Al4AsPTe3 (P-6m2)

Al4AsPTe3 was modelled from Al4P2S3 (P-6m2; itself a randomly generated crystal) by replacing 50% of the P by As in an ordered pattern, then replacing S by Te.

Method
Structure relaxed by PBE in our DFT code. Also run on that structure: r2SCAN (VASP). Relaxed separately: the machine-learned potential MACE-MPA-0.

Computing times, on virtual CPUs of a shared Intel Xeon (Granite Rapids) server
Method | k-points | One run
PBE (our DFT code) | 5×5×9 | 81 s on 1 CPU
r2SCAN (VASP) | 5×5×9 | not given
HSE06 (VASP) | 3×3×5 | not given
MACE-MPA-0 | n/a | under 1 s on 1 CPU
One run is the wall time to compute the 9-atom cell from scratch, at fixed geometry with those k-points, plus any analysis of its bands, orbitals and charges, which differs between methods.

A machine-learned potential finds that this structure, once disturbed, distorts and gains at least 233 meV per atom. The density of states is a broadened average over interpolated bands, and can be 20% or more from the value at the Fermi level itself. The formation energy's elemental references include orthorhombic P.

Structure
The crystal is hexagonal (P-6m2). Its primitive cell in extended XYZ format, in Å:
9
Lattice="8.3482 0 0 -4.1741 7.2297 0 0 0 3.9867" pbc="T T T"
Al 6.294 1.186 1.993
Al 0 4.82 0
Al 2.054 1.186 1.993
Al 4.174 4.857 1.993
As 0 0 0
P 4.174 2.41 1.993
Te 1.701 5.802 1.993
Te 0 2.855 1.993
Te -1.701 5.802 1.993

Properties
Formation energy (eV/atom): PBE gives 0.096, MACE-MPA-0 gives 0.053
Volume per atom (Å³): PBE gives 26.74, MACE-MPA-0 gives 26.94
Density of states at E_F (states/eV per atom): PBE gives 0.29, r2SCAN gives 0.21

It has no band gap in PBE.

Stability
At 0 K, MACE-MPA-0 finds it unstable, with imaginary vibration at the zone centre (down to 131i cm⁻¹). In PBE it is unstable against its elements.